Relaxed structures from a DFT study of a free-standing 3.13 nm thick (100) film of RhAl (Pm-3m); 21 atomic layers, both faces Al-terminated

They can include metastable forms, forms that only their symmetry keeps from distorting, and reference structures, such as a clean host or a free molecule. Many lattices were held, and may come from another functional.

A film (11 Al and 10 Rh atoms), relaxed in PBEsol:
21
Lattice="2.9774 0 0 0 2.9774 0 0 0 44.8" pbc="T T F"
Al 1.489 1.489 7.517
Rh 0 0 8.93
Al 1.489 1.489 10.497
Rh 0 0 11.995
Al 1.489 1.489 13.481
Rh 0 0 14.98
Al 1.489 1.489 16.458
Rh 0 0 17.95
Al 1.489 1.489 19.429
Rh 0 0 20.917
Al 1.489 1.489 22.4
Rh 0 0 23.883
Al 1.489 1.489 25.371
Rh 0 0 26.85
Al 1.489 1.489 28.342
Rh 0 0 29.82
Al 1.489 1.489 31.319
Rh 0 0 32.805
Al 1.489 1.489 34.303
Rh 0 0 35.87
Al 1.489 1.489 37.283

A film (11 Al and 10 Rh atoms), relaxed in r2SCAN:
21
Lattice="2.9774 0 0 0 2.9774 0 0 0 44.8" pbc="T T F"
Al 1.489 1.489 7.476
Rh 0 0 8.897
Al 1.489 1.489 10.443
Rh 0 0 11.945
Al 1.489 1.489 13.436
Rh 0 0 14.939
Al 1.489 1.489 16.426
Rh 0 0 17.924
Al 1.489 1.489 19.414
Rh 0 0 20.908
Al 1.489 1.489 22.4
Rh 0 0 23.892
Al 1.489 1.489 25.386
Rh 0 0 26.876
Al 1.489 1.489 28.374
Rh 0 0 29.861
Al 1.489 1.489 31.364
Rh 0 0 32.855
Al 1.489 1.489 34.357
Rh 0 0 35.903
Al 1.489 1.489 37.324
